Relaxed structures from a DFT study of gaseous TiF(OH)3; name: fluorotrihydroxotitanium

They can include metastable forms and fragments. An ion may have rearranged or come apart. Learned potentials proposed many of the starting structures.

The neutral form of TiF(OH)3 (1 F, 3 H, 3 O and 1 Ti atoms, singlet), relaxed in ωB97X-D3(BJ):
8
pbc="F F F"
Ti 0.141 -0.091 0.392
F 0.73 -0.473 2.022
O -1.63 0.177 0.444
H -2.365 -0.269 0.021
O 0.95 1.39 -0.208
H 0.613 2.249 -0.471
O 0.505 -1.457 -0.709
H 1.055 -1.526 -1.491

The cation of TiF(OH)3 (1 F, 3 H, 3 O and 1 Ti atoms, charge +1, doublet), relaxed in ωB97X-D3(BJ):
8
pbc="F F F"
Ti 0.126 -0.141 0.305
F 0.961 0.182 1.786
O -1.572 -0.368 0.511
H -2.453 -0.756 0.482
O 0.184 1.707 -0.705
H 0.53 2.557 -0.35
O 0.954 -1.218 -0.753
H 1.27 -1.963 -1.276

The anion of TiF(OH)3 (1 F, 3 H, 3 O and 1 Ti atoms, charge -1, doublet), relaxed in ωB97X-D3(BJ):
8
pbc="F F F"
Ti 0.119 -0.009 0.489
F 0.796 -0.774 2.064
O -1.793 0.223 0.623
H -2.315 -0.37 0.077
O 0.915 1.633 -0.102
H 0.643 2.009 -0.942
O 0.369 -1.271 -0.958
H 1.267 -1.442 -1.252
